Relaxed surfaces of Ca6MgRh2 (Immm)

Miller indices refer to the conventional cell with roughly a = 9.7 Å, b = 9.8 Å, c = 11.2 Å. A slab's termination, or an adsorbate's site, needn't be the most stable one. Unless it was free, the lattice is the bulk crystal's, which may come from another functional.

A (301) slab (48 Ca, 8 Mg and 16 Rh atoms, net moment 2 μB), relaxed in r2SCAN+rVV10 with the first 31 atoms held:
72
Lattice="9.7438 0 0 4.8719 17.1738 0 0 0 28.634" pbc="T T F"
Ca 9.744 5.08 11.759
Ca 6.89 11.837 11.997
Ca 12.598 11.837 11.997
Ca 3.133 3.054 12.393
Ca 6.611 3.054 12.393
Mg 4.872 14.395 12.756
Rh 7.667 14.395 12.756
Rh 11.821 14.395 12.756
Ca 8.004 8.563 13.119
Ca 11.483 8.563 13.119
Ca 6.89 16.954 13.515
Ca 12.598 16.954 13.515
Ca 4.872 6.537 13.754
Rh 4.872 1.166 13.926
Ca 9.744 12.224 13.878
Mg 9.744 2.483 14.317
Rh 4.872 3.801 14.708
Ca 4.872 9.916 14.756
Ca 9.744 15.603 14.88
Ca 2.018 5.186 15.119
Ca 7.726 5.186 15.119
Ca 6.611 13.577 15.515
Ca 12.876 13.577 15.515
Rh 2.795 7.745 15.878
Rh 6.949 7.745 15.878
Mg 9.744 7.745 15.878
Ca 3.133 1.912 16.241
Ca 6.611 1.912 16.241
Ca 7.726 10.303 16.637
Ca 11.762 10.303 16.637
Ca 4.872 17.06 16.875
Ca 9.744 2.688 7.747
Mg 9.744 15.697 8.345
Ca 9.744 5.997 8.512
Rh 9.744 0.066 8.878
Ca 2.788 1.232 8.889
Ca 6.956 1.232 8.889
Mg 4.872 3.809 9.432
Ca 7.988 9.654 9.408
Ca 11.499 9.654 9.408
Rh 1.93 3.791 9.771
Rh 7.814 3.791 9.771
Ca 6.636 15.228 10.052
Ca 12.851 15.228 10.052
Ca 2.88 6.338 10.387
Ca 6.864 6.338 10.387
Rh 9.744 7.806 10.638
Ca 9.744 13.197 10.648
Ca 9.744 1.713 10.955
Mg 4.872 9.086 11.223
Rh 9.744 10.463 11.501
Ca 9.744 16.59 11.644
Ca 4.872 5.556 16.953
Rh 4.872 11.649 17.133
Mg 9.744 13.06 17.399
Ca 9.744 3.255 17.662
Ca 4.872 8.925 17.995
Rh 4.872 14.351 17.988
Ca 7.755 15.814 18.248
Ca 11.733 15.814 18.248
Ca 8.001 6.928 18.539
Ca 11.487 6.928 18.539
Rh 1.945 1.201 18.866
Rh 7.798 1.201 18.866
Mg 4.872 1.185 19.213
Ca 6.623 12.495 19.21
Ca 12.865 12.495 19.21
Ca 2.788 3.757 19.709
Ca 6.956 3.757 19.709
Rh 9.744 4.922 19.71
Ca 4.872 16.166 20.119
Ca 9.744 2.31 20.885

A (121) slab (36 Ca, 6 Mg and 12 Rh atoms, net moment 0.4 μB), relaxed in r2SCAN+rVV10 with the first 22 atoms held:
54
Lattice="8.8155 0 0 -1.4209 14.625 0 0 0 27.4804" pbc="T T F"
Ca 4.811 5.927 11.562
Ca 7.918 3.223 11.763
Mg 7.367 8.097 11.815
Ca 6.816 12.972 11.867
Ca 1.107 10.268 12.068
Ca 1.328 6.364 12.508
Ca 6.042 0.779 13.168
Ca 2.587 3.03 13.227
Ca 1.08 13.721 13.203
Rh 5.516 3.624 13.334
Rh 0.41 0.896 13.543
Mg 3.95 11.884 13.841
Rh 0.096 8.247 14.139
Rh 3.805 5.52 14.348
Ca 6.734 6.114 14.455
Ca 3.279 8.365 14.514
Ca 6.821 10.047 14.479
Ca 7.993 2.78 15.174
Ca 6.793 13.501 15.614
Ca 1.085 10.797 15.815
Mg 1.954 1.046 15.867
Ca 1.403 5.921 15.919
Ca 1.493 12.457 7.591
Ca 4.608 10.21 7.812
Mg 5.4 0.336 7.882
Ca 7.982 2.435 8.091
Ca 6.771 13.279 8.463
Ca 7.428 6.182 8.908
Ca 2.67 7.712 9.126
Ca -0.687 9.911 9.115
Rh 2.316 10.534 9.437
Rh 5.811 8.114 9.696
Mg 1.727 4.326 9.786
Rh 6.983 0.696 9.973
Rh 0.33 12.487 10.174
Ca 4.842 2.544 10.332
Ca 1.381 0.73 10.398
Ca 3.291 13.128 10.435
Ca 4.583 9.871 11.234
Ca 4.52 3.252 16.149
Ca 3.331 13.837 16.463
Rh 2.223 8.62 17.116
Ca -0.805 8.293 17.156
Rh 7.536 11.192 17.338
Ca 4.29 6.751 17.539
Ca 4.697 10.516 17.573
Mg 7.416 4.801 17.794
Rh 3.47 0.978 18.001
Rh 5.635 13.188 18.116
Ca 6.7 1.351 18.46
Ca -0.249 13.65 18.624
Ca 1.848 2.93 18.753
Ca 1.155 10.176 19.161
Ca 3.401 13.469 19.829

A (114) slab (60 Ca, 10 Mg and 20 Rh atoms, net moment 1.8 μB), relaxed in r2SCAN+rVV10:
90
Lattice="13.7975 0 0 -6.8634 14.8489 0 0 0 27.6316" pbc="T T F"
Ca 7.619 4.953 7.675
Ca -2.087 11.325 7.95
Ca 4.493 14.307 8.051
Rh 5.158 3.676 8.248
Ca 5.312 10.66 8.193
Mg 7.085 1.764 8.457
Ca 3.609 1.119 8.574
Ca 10.222 2.833 8.648
Mg -0.057 1.93 8.804
Ca 4.838 6.813 8.798
Rh 10.149 5.669 8.902
Ca 2.051 12.168 8.931
Ca 8.515 8.24 9.032
Ca 1.392 8.135 9.105
Rh -3.283 13.227 9.281
Ca 2.366 4.541 9.39
Rh 9.043 0.17 9.608
Ca -6.066 13.435 9.768
Ca -0.757 14.005 10.201
Rh 4.86 12.343 10.273
Ca -2.332 7.764 10.524
Ca 5.512 3.878 10.748
Ca -1.331 4.539 10.7
Rh 3.177 6.829 11.015
Mg 6.84 10.403 11.076
Mg -0.087 10.53 11.137
Ca -3.652 11.238 11.167
Ca 11.627 0.631 11.282
Ca 9.053 5.489 11.288
Ca 3.53 9.755 11.479
Rh -3.388 14.356 11.541
Ca 1.534 1.713 11.801
Ca 8.382 1.666 11.801
Rh 8.814 8.634 11.819
Ca 2.328 13.243 12.218
Ca 5.975 7.381 12.338
Ca 0.75 7.132 12.555
Rh -1.944 5.887 13.079
Ca 5.567 12.717 13.146
Ca 4.657 1.307 13.282
Ca 3.22 4.822 13.485
Ca -1.345 12.887 13.495
Rh 3.376 7.734 13.705
Ca -2.204 9.043 13.71
Mg 0 4.057 13.816
Mg 6.899 4.057 13.816
Rh 10.421 0.38 13.927
Ca -4.659 13.919 13.922
Ca 10.578 3.292 14.147
Ca 8.279 10.076 14.136
Ca 9.14 6.807 14.349
Ca 1.367 10.246 14.486
Rh 1.944 2.227 14.553
Ca 13.047 0.982 15.076
Ca 7.822 0.733 15.293
Ca 4.607 9.72 15.413
Ca -1.534 6.4 15.83
Ca 5.416 6.447 15.83
Rh -1.88 14.329 15.813
Rh -3.475 8.607 16.091
Ca 3.404 13.208 16.152
Ca 4.745 2.625 16.344
Ca 2.171 7.482 16.35
Ca -3.211 11.724 16.465
Mg 7.021 12.433 16.495
Rh 10.621 1.285 16.617
Mg 0.094 12.559 16.555
Ca 1.331 3.575 16.932
Ca 8.286 4.236 16.884
Ca 2.332 0.35 17.108
Ca 7.691 8.957 17.431
Rh 2.074 10.62 17.358
Ca -0.797 9.528 17.863
Rh 4.754 7.944 18.024
Ca 11.431 3.572 18.242
Rh -3.58 9.736 18.35
Ca 5.542 14.827 18.527
Ca -1.581 14.722 18.599
Rh 3.649 2.445 18.73
Ca 4.883 10.795 18.701
Ca 8.959 1.301 18.834
Mg 0.057 6.183 18.828
Ca 3.575 5.281 18.983
Ca 10.189 6.995 19.058
Mg 6.712 6.35 19.175
Rh 8.64 4.438 19.384
Ca 1.622 12.302 19.439
Ca 2.441 8.656 19.58
Ca -4.776 11.637 19.682
Ca 6.179 3.161 19.957
